Relaxed structures: R-3m TlBiS2(0001) on R-3m TlErS2(0001)

2 cells of TlBiS2(0001) on 2 of TlErS2(0001), with [11-20] along [11-20]; the film is strained by −3.8% and −3.8% in the plane and +3.9% along its normal. The learned potential PET-MAD placed the film on the substrate, for up to three pairs of terminations. DFT then relaxed up to 6 Å on each side of the interface, with the rest of the substrate held and the rest of the film rigid, and the same atoms of each slab alone.

The interface (6 Bi, 6 Er, 24 S and 12 Tl atoms), relaxed in r2SCAN+rVV10:
48
Lattice="-1.9727 3.4168 0 -5.9181 -3.4168 0 0 0 60.48" pbc="T T F"
Tl -4.038 -0.051 7.858
S -2.01 -1.156 9.72
S -5.894 -1.118 9.786
Er -1.96 1.149 11.226
Er -3.962 -2.284 11.303
S -3.915 0.024 12.793
S -0.033 -0.014 12.772
Tl -5.918 -1.139 15.024
Tl -1.973 -1.139 15.024
S -3.945 -2.278 17.28
S -1.973 1.139 17.28
Er -3.945 0 18.759
Er 0 0 18.759
S -5.918 -1.139 20.237
S -1.973 -1.139 20.237
Tl -3.945 -2.278 22.493
Tl -1.973 1.139 22.493
S -3.949 -0.002 24.748
S -0.004 -0.002 24.748
Er -5.922 -1.141 26.225
Er -1.976 -1.141 26.225
S -3.949 -2.28 27.703
S -1.976 1.137 27.703
Tl -3.95 -0.003 29.958
Tl -0.004 -0.003 29.957
S -5.925 1.134 32.155
S -1.98 1.135 32.156
Bi -5.923 -1.142 33.795
Bi -1.977 -1.142 33.796
S -5.917 -3.416 35.435
S -3.944 0 35.437
Tl -5.925 1.134 37.626
Tl -1.98 1.134 37.626
S -5.922 -1.14 39.806
S -1.977 -1.14 39.806
Bi -3.952 -0.003 41.448
Bi -0.007 -0.003 41.448
S -3.952 -2.28 43.092
S -1.979 1.136 43.092
Tl -5.925 -1.144 45.267
Tl -3.952 2.273 45.267
S -5.891 -3.397 47.438
S -3.979 -0.017 47.464
Bi -3.954 -2.279 49.07
Bi -1.993 1.131 49.105
S -5.949 -1.155 50.747
S -1.963 -1.129 50.709
Tl -0.055 -0.03 52.607

The strained slab of R-3m TlBiS2(0001) alone (6 Bi, 12 S and 6 Tl atoms), relaxed in r2SCAN+rVV10:
24
Lattice="-1.9727 3.4168 0 -5.9181 -3.4168 0 0 0 35.84" pbc="T T F"
Tl -7.856 0.019 6.816
S -1.977 1.135 8.604
S -5.927 1.132 8.652
Bi -5.911 -1.136 10.24
Bi -3.95 2.274 10.303
S -3.936 0.003 11.89
S -1.987 3.407 11.922
Tl -5.925 1.13 14.099
Tl -1.979 1.13 14.099
S -5.922 -1.144 16.279
S -3.949 2.273 16.279
Bi -3.952 -0.007 17.921
Bi -1.979 3.41 17.921
S -5.924 1.133 19.565
S -1.979 1.133 19.565
Tl -5.925 -1.148 21.74
Tl -3.952 2.269 21.74
S -5.89 -3.4 23.911
S -3.979 -0.021 23.937
Bi -3.953 -2.282 25.543
Bi -1.993 1.128 25.578
S -5.948 -1.159 27.22
S -1.962 -1.133 27.183
Tl -2.027 3.383 29.08
